Relaxed point defects in Ba2Pd5Au12 (R-3m)

Each is one defect in a periodic cell, named by the atoms that it adds and removes. Nearby atoms may have rearranged, and its site needn't be the most stable one. Unless it was free, the lattice is the bulk crystal's, which may come from another functional.

One interstitial H atom (Au24Ba4HPd10), relaxed in r2SCAN with the lattice free:
39
Lattice="4.801 8.3412 0.0073 14.4337 8.3234 0.0332 -24.0811 -13.8661 -9.3337" pbc="T T T"
Ba -14.441 -8.295 -9.309
Pd -4.692 2.664 -8.02
Au -16.893 -9.707 -7.194
Au -14.458 -5.479 -7.207
Au -7.204 -1.379 -7.188
H -10.456 -4.711 -7.098
Pd -12.055 -4.129 -6.999
Pd -7.228 -4.144 -7.002
Pd -4.831 -0.007 -6.992
Au -12.018 -6.912 -6.828
Au -9.625 -2.733 -6.815
Au -2.441 1.421 -6.765
Pd -0.02 5.558 -6.046
Au -7.684 -2.744 -4.684
Au -6.269 -0.258 -4.679
Au -3.408 -0.297 -4.664
Ba -0.015 0.022 -4.689
Au -1.43 3.131 -4.671
Au 1.423 3.084 -4.653
Ba -4.813 2.802 -4.584
Au 2.836 5.582 -4.646
Pd -4.818 -2.745 -3.331
Au -2.379 1.395 -2.532
Au 2.349 1.382 -2.507
Au 4.796 5.63 -2.509
Pd -2.42 -1.369 -2.339
Pd -0.017 2.817 -2.339
Pd 7.198 6.969 -2.327
Au 2.351 4.213 -2.158
Au 7.246 4.215 -2.169
Au 9.606 8.308 -2.148
Pd -0.034 0.039 -1.418
Ba 4.774 2.799 -0.061
Au 1.393 2.464 -0.017
Au 6.259 5.85 -0.009
Au 3.384 5.893 -0.017
Au 7.677 8.34 -0.008
Au 11.567 8.359 -0.001
Au 12.947 10.889 -0.009

One interstitial F atom (Au48Ba8FPd20), relaxed in r2SCAN with the lattice free:
77
Lattice="9.6479 5.5702 -4.6255 9.6479 -5.5702 4.6255 0 -11.1405 -4.6255" pbc="T T T"
Pd 9.694 -5.548 -7.898
Au 12.036 -6.941 -6.774
Au 9.658 -2.822 -6.774
Au 7.368 -6.891 -6.732
Ba 14.475 -8.348 -4.665
Ba 9.659 -0.007 -4.665
Au 12.507 -11.143 -4.618
Au 16.443 -11.143 -4.618
Au 8.223 -8.67 -4.646
Au 11.092 -8.647 -4.632
Ba 4.827 -8.358 -4.553
Ba 9.659 -5.568 -4.598
Au 6.255 -5.261 -4.646
Au 13.044 -5.265 -4.632
Au 7.709 -2.788 -4.632
Au 11.614 -2.788 -4.632
Au 6.255 -0.314 -4.618
Au 8.223 3.095 -4.618
Pd 9.608 -11.118 -3.273
Pd 4.827 -2.837 -3.273
Pd 14.475 -2.788 -3.289
Au 4.827 -11.116 -2.49
Au 14.475 -10.994 -2.532
Au 2.438 -6.979 -2.49
Au 7.216 -6.979 -2.49
Au 12.097 -6.976 -2.49
Au 16.853 -6.976 -2.49
Au 9.658 -2.753 -2.49
Au 7.368 1.316 -2.532
Au 12.037 1.366 -2.49
Pd 2.42 -9.747 -2.322
Pd 7.234 -9.747 -2.322
Pd 12.048 -9.725 -2.319
Pd 16.902 -9.725 -2.319
Pd 4.827 -5.579 -2.322
Pd 14.475 -5.566 -2.316
Pd 7.254 -1.42 -2.319
Pd 12.068 -1.398 -2.316
Pd 9.68 2.783 -2.319
Au 7.266 -12.512 -2.148
Au 11.934 -12.461 -2.106
Au 9.644 -8.393 -2.148
Au 2.449 -4.169 -2.148
Au 7.205 -4.169 -2.148
Au 12.086 -4.167 -2.148
Au 16.864 -4.167 -2.148
Au 4.827 -0.151 -2.106
Au 14.475 -0.029 -2.148
Pd 14.475 -8.309 -1.366
Pd 9.694 -0.027 -1.366
Pd 4.827 -8.358 -1.35
Ba 14.475 -2.788 -0.085
Au 8.21 -14.217 -0.006
Au 11.079 -14.24 -0.021
Ba 9.643 -11.138 0.027
Au 6.258 -10.836 -0.006
Au 13.047 -10.831 -0.021
Au 7.688 -8.358 -0.006
Au 11.593 -8.358 -0.006
Au 3.396 -5.88 -0.006
Au 6.258 -5.88 -0.006
Au 13.047 -5.884 0.008
Ba 9.643 -5.577 -0.04
Ba 4.827 -2.797 0.027
Au 1.444 -2.499 -0.006
Au 8.21 -2.499 -0.006
Au 11.079 -2.476 0.008
Au 2.859 -0.002 -0.021
Au 6.795 -0.002 -0.021
Au 9.644 -8.323 2.136
Au 11.934 -4.254 2.093
Au 7.266 -4.204 2.136
Pd 7.234 -6.968 2.309
Pd 12.048 -6.99 2.306
Pd 9.622 -2.788 2.306
F 14.475 -2.788 2.306
Pd 9.608 -5.597 3.26

One interstitial B atom (Au48BBa8Pd20), relaxed in r2SCAN with the lattice free:
77
Lattice="9.7213 5.6126 -4.724 9.624 -5.5646 4.5805 0.0071 -11.1169 -4.5805" pbc="T T T"
Pd 9.679 -5.531 -7.991
Au 12.082 -6.885 -6.904
Au 9.708 -2.773 -6.904
Au 7.315 -6.896 -6.839
B 13.357 -3.408 -5.371
Ba 4.883 -8.3 -4.776
Ba 14.568 -8.35 -4.784
Ba 9.682 0.112 -4.784
Au 8.295 -8.673 -4.709
Au 11.167 -8.576 -4.724
Ba 9.637 -5.556 -4.723
Au 12.964 -5.437 -4.664
Au 6.266 -5.158 -4.709
Au 7.786 -2.721 -4.724
Au 11.403 -2.733 -4.664
Au 2.896 -11.079 -4.619
Au 1.483 -8.632 -4.619
Pd 14.283 -2.873 -3.612
Pd 9.657 -11.155 -3.322
Pd 4.798 -2.739 -3.322
Au 7.345 -6.879 -2.66
Au 14.495 -11.054 -2.599
Au 16.884 -6.93 -2.643
Au 7.304 1.401 -2.599
Au 12.07 1.408 -2.643
Au 4.857 -11.093 -2.545
Au 12.13 -6.992 -2.524
Au 2.451 -6.926 -2.545
Au 9.639 -2.678 -2.524
Pd 7.29 -9.723 -2.38
Pd 12.078 -9.725 -2.402
Pd 16.921 -9.697 -2.449
Pd 14.499 -5.554 -2.426
Pd 4.854 -5.504 -2.38
Pd 7.247 -1.356 -2.402
Pd 12.069 -1.345 -2.426
Pd 9.692 2.823 -2.449
Au 16.855 -4.094 -2.314
Au 14.511 -0.035 -2.314
Au 7.273 -12.497 -2.159
Au 12.039 -12.468 -2.205
Pd 2.494 -9.679 -2.236
Au 9.689 -8.384 -2.222
Au 2.443 -4.132 -2.159
Au 7.213 -4.096 -2.222
Au 4.851 -0.019 -2.205
Au 12.084 -4.143 -2.137
Pd 14.545 -8.335 -1.466
Pd 5.17 -8.135 -1.511
Pd 9.683 0.085 -1.466
Au 17.868 -2.445 -0.175
Au 16.446 0.018 -0.175
Au 6.227 -10.81 -0.054
Au 13.037 -10.801 -0.094
Au 7.74 -8.321 -0.078
Au 11.59 -8.344 -0.067
Au 3.381 -5.881 -0.054
Au 13.079 -5.886 -0.084
Au 6.294 -5.815 -0.078
Au 15.94 -5.825 -0.137
Ba 9.669 -5.537 -0.099
Ba 14.476 -2.762 -0.102
Au 8.199 -2.469 -0.067
Au 11.072 -2.409 -0.084
Au 6.794 0.011 -0.094
Au 12.555 0.038 -0.137
Au 8.23 -14.259 -0.044
Ba 9.626 -11.128 -0.027
Ba 4.805 -2.779 -0.027
Au 1.396 -2.423 -0.044
Au 12.043 -4.166 2.034
Au 9.617 -8.279 2.07
Au 7.268 -4.21 2.07
Pd 7.191 -6.968 2.231
Pd 12.049 -6.933 2.233
Pd 9.65 -2.778 2.233
Pd 9.695 -5.522 3.178

One interstitial He atom (Au48Ba8HePd20), relaxed in r2SCAN with the lattice free:
77
Lattice="9.635 5.5628 -4.6302 9.635 -5.5628 4.6302 0 -11.1253 -4.63" pbc="T T T"
Pd 9.66 -5.572 -7.921
Au 12.008 -6.957 -6.793
Au 7.307 -6.931 -6.769
Au 9.635 -2.847 -6.793
Au 8.198 -8.67 -4.657
Au 11.065 -8.672 -4.651
Ba 14.453 -8.364 -4.685
Au 6.246 -5.291 -4.658
Au 13.02 -5.286 -4.651
Au 7.677 -2.805 -4.651
Au 11.587 -2.805 -4.651
Ba 9.639 -0.026 -4.685
Ba 9.638 -5.585 -4.617
Ba 4.818 -8.368 -4.497
Pd 9.61 -11.135 -3.29
Pd 4.818 -2.836 -3.292
Pd 14.453 -2.805 -3.3
Au 4.818 -11.129 -2.496
Au 14.453 -11.057 -2.533
Au 2.426 -6.988 -2.496
Au 7.209 -6.988 -2.496
Au 12.08 -6.998 -2.509
Au 16.825 -6.998 -2.509
Au 9.635 -2.764 -2.509
Au 7.308 1.319 -2.532
Au 12.008 1.346 -2.509
Pd 2.409 -9.759 -2.335
Pd 7.226 -9.759 -2.335
Pd 12.039 -9.751 -2.336
Pd 16.866 -9.751 -2.336
Pd 4.818 -5.588 -2.335
Pd 14.453 -5.586 -2.336
Pd 7.231 -1.424 -2.336
Pd 12.046 -1.416 -2.336
Pd 9.645 2.757 -2.336
Au 7.262 -12.519 -2.163
Au 9.635 -8.409 -2.162
Au 2.444 -4.176 -2.163
Au 7.191 -4.176 -2.163
Au 12.062 -4.186 -2.176
Au 16.844 -4.186 -2.176
Au 14.453 -0.044 -2.176
Au 11.963 -12.494 -2.139
Au 4.818 -0.12 -2.139
Pd 4.818 -8.369 -1.369
Pd 14.453 -8.34 -1.382
Pd 9.661 -0.04 -1.381
Ba 14.453 -2.805 -0.173
Ba 9.632 -5.589 -0.054
Au 8.205 -14.235 -0.02
Au 11.072 -14.233 -0.027
Ba 9.632 -11.148 0.013
Au 13.024 -10.853 -0.028
Au 6.25 -10.849 -0.02
Au 7.683 -8.368 -0.021
Au 11.593 -8.368 -0.021
Au 3.385 -5.887 -0.021
Au 6.25 -5.887 -0.021
Au 13.024 -5.883 -0.013
Au 15.882 -5.883 -0.013
Ba 4.818 -2.81 0.013
Au 1.43 -2.501 -0.021
Au 8.205 -2.501 -0.021
Au 11.072 -2.504 -0.014
Au 17.833 -2.504 -0.014
Au 2.867 -0.02 -0.028
Au 6.768 -0.02 -0.028
Au 12.5 -0.029 -0.014
Au 16.405 -0.029 -0.014
Au 9.635 -8.327 2.121
Au 7.262 -4.217 2.121
Au 11.962 -4.244 2.098
Pd 7.224 -6.978 2.294
Pd 12.039 -6.986 2.294
Pd 9.625 -2.806 2.295
He 14.453 -2.811 2.294
Pd 9.609 -5.603 3.25

One interstitial C atom (Au48Ba8CPd20), relaxed in r2SCAN with the lattice free:
77
Lattice="9.6307 5.5999 -4.5871 9.6849 -5.5916 4.7091 -0.0343 -11.1404 -4.5871" pbc="T T T"
Pd 9.647 -5.524 -7.79
Pd 7.212 -4.159 -6.868
Pd 9.603 -8.308 -6.85
Pd 12.037 -4.142 -6.817
Au 7.242 -6.908 -6.685
Au 9.61 -2.807 -6.667
Au 12.007 -6.896 -6.646
Ba 9.594 0.032 -4.686
Ba 4.793 -8.357 -4.56
Au 7.632 -2.781 -4.569
Au 11.049 3.137 -4.569
Au 2.856 -11.155 -4.54
Au 16.372 -11.127 -4.476
Au 1.385 -8.698 -4.547
Au 17.843 -8.66 -4.467
Au 8.176 -8.635 -4.547
Au 11.105 -8.592 -4.53
Ba 14.489 -8.281 -4.532
Ba 9.636 -5.563 -4.504
Au 6.248 -5.28 -4.54
Au 3.385 -5.234 -4.547
Au 13.046 -5.203 -4.511
Au 11.58 -2.737 -4.497
Au 12.985 -0.305 -4.497
Au 12.719 -11.109 -4.414
Pd 9.853 -11.278 -3.391
Pd 4.801 -2.836 -3.203
Pd 14.441 -2.767 -3.149
Au 9.583 -2.819 -2.46
Au 7.161 1.436 -2.521
Au 12.057 1.466 -2.46
Au 4.833 -11.092 -2.402
Au 2.413 -6.983 -2.422
Au 7.182 -7.023 -2.402
Au 12.098 -6.974 -2.371
Au 16.851 -6.981 -2.359
Au 14.5 -11.079 -2.295
Pd 2.402 -1.41 -2.28
Pd 7.191 -1.406 -2.263
Pd 7.28 -9.793 -2.238
Pd 12.093 -9.731 -2.173
Pd 4.799 -5.597 -2.23
Pd 14.472 -5.553 -2.196
Pd 16.87 -1.4 -2.197
Au 7.297 -12.532 -2.067
Au 9.661 -8.438 -2.067
Au 2.43 -4.163 -2.08
Au 7.17 -4.194 -2.059
Au 12.086 -4.151 -2.057
Pd 11.893 -1.295 -2.106
Au 4.798 -0.061 -2.098
Au 14.463 -0.036 -2.057
Au 16.845 -4.155 -2.022
Au 12.049 -12.546 -1.884
Pd 9.345 0.175 -1.42
Pd 4.79 -8.355 -1.281
Pd 14.487 -8.308 -1.217
C 10.812 -0.672 -0.51
Au 6.759 -0.007 0.04
Ba 9.671 -11.173 0.135
Au 6.283 -10.859 0.076
Au 7.705 -8.396 0.076
Au 11.615 -8.367 0.12
Au 6.222 -5.941 0.076
Au 13.016 -5.858 0.111
Au 15.881 -5.916 0.123
Ba 9.61 -5.652 0.055
Ba 4.829 -2.808 0.083
Ba 14.52 -2.812 0.114
Au 8.187 -2.565 0.058
Au 17.888 -2.439 0.123
Au 11.173 -2.704 0.173
Au 9.665 -8.346 2.228
Au 7.282 -4.234 2.216
Au 12.039 -4.262 2.293
Pd 9.668 -2.851 2.414
Pd 9.632 -5.636 3.37

One interstitial O atom (Au48Ba8OPd20), relaxed in r2SCAN with the lattice free:
77
Lattice="9.642 5.5807 -4.6257 9.642 -5.5807 4.6257 0 -11.1474 -4.6089" pbc="T T T"
Pd 9.635 -5.585 -7.837
Au 7.354 -6.863 -6.767
Au 12.041 -6.937 -6.755
Au 9.675 -2.817 -6.763
Ba 4.839 -8.364 -4.664
Ba 14.486 -8.345 -4.655
Ba 9.665 0.004 -4.671
Au 16.442 -11.119 -4.627
Au 1.45 -8.676 -4.622
Au 8.273 -8.704 -4.611
Au 11.114 -8.643 -4.618
Ba 9.665 -5.575 -4.576
Au 13.057 -5.264 -4.62
Au 6.26 -5.216 -4.63
Au 7.754 -2.786 -4.624
Au 11.626 -2.786 -4.624
Au 6.26 -0.355 -4.617
Au 8.273 3.132 -4.636
Pd 9.655 -11.16 -3.278
Pd 4.848 -2.822 -3.261
Pd 14.49 -2.788 -3.276
Au 4.843 -11.116 -2.48
Au 14.474 -11.014 -2.514
Au 2.464 -6.99 -2.489
Au 7.216 -7 -2.51
Au 12.11 -6.984 -2.481
Au 16.862 -6.969 -2.49
Au 9.675 -2.754 -2.484
Au 7.354 1.292 -2.481
Au 12.041 1.366 -2.492
Pd 2.435 -9.757 -2.306
Pd 7.255 -9.764 -2.305
Pd 12.057 -9.744 -2.306
Pd 16.904 -9.712 -2.311
Pd 4.841 -5.587 -2.316
Pd 14.483 -5.565 -2.306
Pd 2.415 -1.408 -2.315
Pd 7.262 -1.441 -2.31
Pd 12.077 -1.395 -2.316
O 5.611 2.788 -2.319
Pd 9.683 2.788 -2.319
Au 7.29 -12.526 -2.119
Au 12.006 -12.502 -2.117
Au 9.66 -8.406 -2.123
Au 2.468 -4.168 -2.14
Au 7.22 -4.183 -2.131
Au 12.106 -4.162 -2.133
Au 16.858 -4.152 -2.111
Au 4.832 -0.138 -2.107
Au 14.485 -0.036 -2.141
Pd 14.49 -8.33 -1.361
Pd 9.635 0.014 -1.411
Pd 4.848 -8.364 -1.346
Au 8.233 -14.228 0.005
Ba 9.665 -11.151 0.03
Au 6.275 -10.834 0.012
Au 13.051 -10.848 -0.005
Au 7.704 -8.366 0.002
Au 11.62 -8.366 0.002
Au 3.415 -5.888 -0.001
Au 6.275 -5.899 -0.008
Au 13.051 -5.885 0.01
Ba 9.665 -5.582 -0.026
Ba 4.844 -2.807 0.033
Ba 14.481 -2.788 0.042
Au 1.472 -2.509 -0.003
Au 8.233 -2.505 -0.001
Au 11.092 -2.476 0.001
Au 2.864 -0.01 -0.007
Au 6.8 -0.033 0.005
Au 12.506 0.005 -0.005
Au 9.66 -8.327 2.127
Au 7.29 -4.207 2.123
Au 12.006 -4.231 2.121
Pd 7.255 -6.969 2.31
Pd 9.66 -2.793 2.307
Pd 9.655 -5.573 3.283

One interstitial N atom (Au48Ba8NPd20), relaxed in r2SCAN with the lattice free:
77
Lattice="9.6808 5.5969 -4.6625 9.6371 -5.565 4.61 -0.0057 -11.138 -4.6077" pbc="T T T"
Pd 9.673 -5.54 -7.936
Au 7.29 -6.917 -6.764
Au 12.027 -6.888 -6.799
Au 9.672 -2.807 -6.802
Ba 14.497 -8.329 -4.694
Au 13.005 -5.282 -4.657
Au 6.251 -5.236 -4.651
Au 7.699 -2.753 -4.652
Au 11.553 -2.784 -4.657
Ba 9.69 0.027 -4.683
Au 2.869 -11.121 -4.609
Au 6.777 -11.121 -4.619
Au 12.483 -11.109 -4.644
Au 16.495 -11.102 -4.636
Au 8.236 -8.654 -4.636
Au 11.107 -8.602 -4.65
Ba 4.829 -8.342 -4.642
Ba 9.637 -5.547 -4.627
Au 8.23 3.071 -4.643
Pd 14.204 -3.011 -3.454
Pd 9.624 -11.158 -3.27
Pd 4.804 -2.741 -3.277
Au 4.819 -11.067 -2.468
Au 14.471 -11.056 -2.529
Au 2.456 -6.979 -2.483
Au 12.099 -6.975 -2.504
Au 16.875 -6.957 -2.531
Au 7.229 -6.949 -2.529
Au 9.637 -2.713 -2.51
Au 7.304 1.383 -2.496
Au 12.074 1.45 -2.537
Pd 12.022 -1.356 -2.365
Pd 2.428 -9.722 -2.298
Pd 7.245 -9.731 -2.311
Pd 12.059 -9.733 -2.334
Pd 16.892 -9.714 -2.345
Pd 14.475 -5.59 -2.344
Pd 4.832 -5.526 -2.33
Pd 7.243 -1.362 -2.332
Pd 9.672 2.808 -2.348
Au 9.661 -8.391 -2.169
Au 16.931 -4.184 -2.184
Au 7.2 -4.114 -2.187
Au 14.416 0.041 -2.207
Au 7.258 -12.492 -2.132
Au 12.002 -12.49 -2.145
Au 12.032 -4.174 -2.08
Au 2.455 -4.15 -2.143
N 15.158 -2.015 -2.146
Au 4.832 -0.032 -2.138
Pd 14.491 -8.349 -1.389
Pd 4.929 -8.245 -1.399
Pd 9.685 0.053 -1.386
Ba 9.667 -5.545 -0.068
Au 8.199 -14.223 -0.003
Au 11.073 -14.201 -0.003
Ba 9.637 -11.135 0.024
Au 6.234 -10.804 0.005
Au 13.024 -10.84 -0.026
Au 7.742 -8.328 -0.028
Au 11.614 -8.346 -0.023
Au 3.393 -5.904 -0.027
Au 13.064 -5.888 -0.015
Au 6.319 -5.778 -0.05
Au 15.923 -5.826 -0.034
Ba 4.804 -2.757 0.022
Au 8.2 -2.472 -0.023
Au 1.402 -2.448 -0.008
Au 11.056 -2.43 -0.021
Ba 14.44 -2.784 0.174
Au 9.665 -8.322 2.11
Au 7.243 -4.165 2.121
Au 11.995 -4.195 2.126
Pd 7.285 -6.938 2.306
Pd 12.044 -6.945 2.293
Pd 9.633 -2.792 2.291
Pd 9.634 -5.581 3.208

One interstitial Be atom (Au48Ba8BePd20), relaxed in r2SCAN with the lattice free:
77
Lattice="9.8226 5.6716 -4.7366 9.6319 -5.4905 4.5596 -0.0616 -11.0897 -4.562" pbc="T T T"
Pd 9.615 -5.503 -7.911
Pd 12.144 -4.043 -6.964
Au 12.107 -6.792 -6.835
Au 9.746 -2.7 -6.834
Au 7.318 -6.83 -6.738
Au 12.65 -10.965 -4.678
Au 16.45 -10.948 -4.677
Au 11.18 -8.522 -4.678
Au 18.014 -8.493 -4.702
Ba 14.599 -8.165 -4.728
Au 13.017 -5.257 -4.682
Au 15.946 -4.933 -4.704
Au 11.533 -2.679 -4.683
Au 7.781 -2.636 -4.678
Au 13.277 -0.304 -4.703
Au 6.406 -0.138 -4.678
Ba 9.804 0.144 -4.727
Au 8.317 3.138 -4.676
Au 11.224 3.267 -4.702
Au 6.744 -11.018 -4.575
Au 8.294 -8.602 -4.639
Ba 4.873 -8.243 -4.604
Ba 9.677 -5.466 -4.639
Au 3.403 -5.236 -4.574
Au 6.271 -5.098 -4.639
Au 2.891 -11.034 -4.548
Au 1.465 -8.56 -4.547
Pd 14.001 -2.974 -3.393
Pd 9.619 -11.038 -3.259
Pd 4.825 -2.73 -3.258
Au 7.309 -6.834 -2.576
Au 16.947 -6.745 -2.619
Au 12.206 1.47 -2.617
Au 14.518 -10.923 -2.527
Au 12.157 -6.892 -2.509
Au 9.685 -2.605 -2.51
Au 7.374 1.455 -2.524
Au 4.776 -10.94 -2.412
Pd 16.94 -9.536 -2.4
Au 2.489 -6.976 -2.411
Pd 14.519 -5.464 -2.382
Pd 12.105 -1.277 -2.381
Pd 9.785 2.859 -2.399
Pd 9.633 -13.751 -2.275
Pd 7.266 -9.617 -2.287
Pd 12.118 -9.622 -2.349
Pd 4.879 -5.479 -2.287
Au 16.864 -3.86 -2.286
Pd 2.483 -1.363 -2.273
Pd 7.302 -1.274 -2.348
Au 14.662 -0.041 -2.283
Au 9.725 -8.301 -2.209
Au 7.249 -4.006 -2.213
Au 7.227 -12.356 -2.061
Au 12.044 -12.347 -2.149
Au 2.487 -4.145 -2.06
Au 4.904 0.024 -2.147
Au 11.985 -4.135 -2.016
Pd 14.589 -8.186 -1.425
Pd 9.783 0.146 -1.424
Pd 5.165 -8.072 -1.139
Ba 9.628 -11.063 0.046
Au 11.609 -8.261 -0.02
Au 7.956 -8.21 -0.045
Au 13.164 -5.846 -0.033
Au 6.446 -5.576 -0.047
Ba 9.755 -5.425 0.008
Ba 4.805 -2.708 0.047
Ba 14.52 -2.669 -0.044
Au 8.223 -2.4 -0.02
Au 11.092 -2.258 -0.033
Be 5.95 -7.604 0.991
Au 12.114 -4.059 2.057
Au 9.705 -8.24 2.159
Au 7.291 -4.054 2.162
Pd 7.452 -6.751 2.317
Pd 9.863 -5.359 3.27

One interstitial Ni atom (Au48Ba8NiPd20, net moment 1.6 μB), relaxed in r2SCAN with the lattice free:
77
Lattice="9.7422 5.5895 -4.6608 9.7422 -5.5894 4.6609 0.0001 -11.0838 -4.5472" pbc="T T T"
Pd 9.761 -5.554 -7.843
Pd 7.382 -4.118 -6.878
Pd 12.177 -4.099 -6.888
Au 7.418 -6.876 -6.677
Au 12.146 -6.859 -6.731
Au 9.781 -2.764 -6.742
Ba 9.759 0.073 -4.659
Au 8.327 -8.655 -4.564
Au 1.467 -8.606 -4.566
Au 11.296 -8.486 -4.585
Ba 4.88 -8.271 -4.593
Ba 14.698 -8.144 -4.569
Au 3.401 -5.215 -4.563
Au 13.18 -5.172 -4.58
Au 7.902 -2.735 -4.585
Au 11.72 -2.703 -4.551
Au 6.317 -0.359 -4.631
Au 8.342 3.167 -4.644
Au 2.905 -11.077 -4.545
Au 6.741 -11.077 -4.545
Ni 11.288 -11.077 -4.545
Au 13.687 -11.077 -4.545
Au 16.582 -11.077 -4.545
Ba 9.778 -5.508 -4.544
Au 6.4 -5.168 -4.495
Pd 14.671 -2.818 -3.253
Pd 4.826 -2.815 -3.231
Pd 9.355 -11.116 -3.134
Au 7.256 1.422 -2.564
Au 7.337 -6.945 -2.467
Au 4.844 -11.033 -2.402
Pd 12.259 -9.751 -2.366
Au 12.249 -6.951 -2.427
Au 2.474 -6.942 -2.439
Au 17.064 -6.944 -2.441
Au 9.787 -2.635 -2.427
Au 14.742 -0.029 -2.411
Au 12.174 1.372 -2.435
Pd 4.884 -5.535 -2.271
Pd 14.646 -5.535 -2.271
Pd 7.208 -1.42 -2.303
Pd 9.762 2.741 -2.328
Pd 9.762 -13.812 -2.214
Pd 7.208 -9.651 -2.24
Pd 12.259 -1.32 -2.177
Au 12.175 -12.443 -2.107
Au 14.742 -11.042 -2.131
Au 9.787 -8.436 -2.115
Au 2.474 -4.128 -2.103
Au 7.337 -4.125 -2.075
Au 12.249 -4.119 -2.116
Au 17.064 -4.127 -2.101
Au 4.844 -0.038 -2.14
Au 7.256 -12.492 -1.979
Pd 9.355 0.045 -1.409
Pd 4.826 -8.255 -1.311
Pd 14.671 -8.252 -1.29
Au 11.72 -8.368 0.008
Au 7.902 -8.336 0.043
Au 3.401 -5.856 0.02
Au 6.4 -5.903 -0.048
Au 13.18 -5.899 0.037
Ba 9.778 -5.563 0.002
Ba 14.698 -2.927 0.027
Au 11.296 -2.584 0.042
Au 1.467 -2.465 0.023
Au 8.327 -2.416 0.021
Au 8.342 -14.238 0.102
Ba 9.759 -11.144 0.117
Au 6.317 -10.712 0.088
Ba 4.88 -2.8 0.051
Au 7.417 -4.195 2.134
Au 9.781 -8.306 2.2
Au 12.146 -4.211 2.189
Pd 7.382 -6.953 2.335
Pd 12.177 -6.972 2.345
Pd 9.761 -5.517 3.3
